Crystal record: V3Al2C (P4132)

The starting structure is a guess, made by putting other elements into another crystal's structure, and relaxing or resizing it with learned potentials.

The geometry is from r2SCAN (our DFT code, 500 eV cutoff) under symmetry constraints. Values from PBEsol (our DFT code), the machine-learned potential PET-MAD-S 1.6 and MS-PBEl (VASP) follow a separate relaxation.

Computing times, on virtual CPUs of a shared AMD EPYC server
Method | k-points | One run
r2SCAN (our DFT code) | 5×5×5 | 64 s on 1 CPU
r2SCAN (VASP) | 5×5×5 | not given
PBEsol (our DFT code) | 5×5×5 | 38 s on 1 CPU
revTPSS (VASP) | 5×5×5 | not given
MS-PBEl (VASP) | 5×5×5 | not given
HSE06 (our DFT code) | 5×5×5 | 1.9 min on 8 CPUs
PET-MAD-S 1.6 | n/a | under 1 s on 1 CPU
One run is the wall time to compute the 24-atom cell from scratch, at fixed geometry with those k-points, plus any analysis of its bands, orbitals and charges, which differs between methods.

The formation energy's elemental references include diamond-cubic C. MS-PBEl is a meta-GGA “made simple”, meant for molecules on metals. The density of states is a broadened average over interpolated bands, and can be 20% or more from the value at the Fermi level itself.

Method | Formation energy (eV/atom) | Bulk modulus (GPa) | Density of states within 0.4 eV of E_F (states/eV per atom) | Shear modulus (GPa)
r2SCAN | −0.492 | n/a | 0.49 | n/a
PBEsol | −0.432 | 199 | 0.53 | 128
PET-MAD-S 1.6 | −0.469 | 174 | n/a | 128
MS-PBEl | −0.427 | n/a | 0.50 | n/a

At 0 K, PBEsol finds no imaginary vibration at the zone centre.

data_V3Al2C
_symmetry_space_group_name_H-M 'P4132'
_symmetry_Int_Tables_number 213
_cell_length_a 6.639
_cell_length_b 6.639
_cell_length_c 6.639
_cell_angle_alpha 90
_cell_angle_beta 90
_cell_angle_gamma 90
loop_
_atom_site_label
_atom_site_fract_x
_atom_site_fract_y
_atom_site_fract_z
C1 0.375 0.375 0.375
Al1 0.0682 0.0682 0.0682
V1 0.125 0.2069 0.4569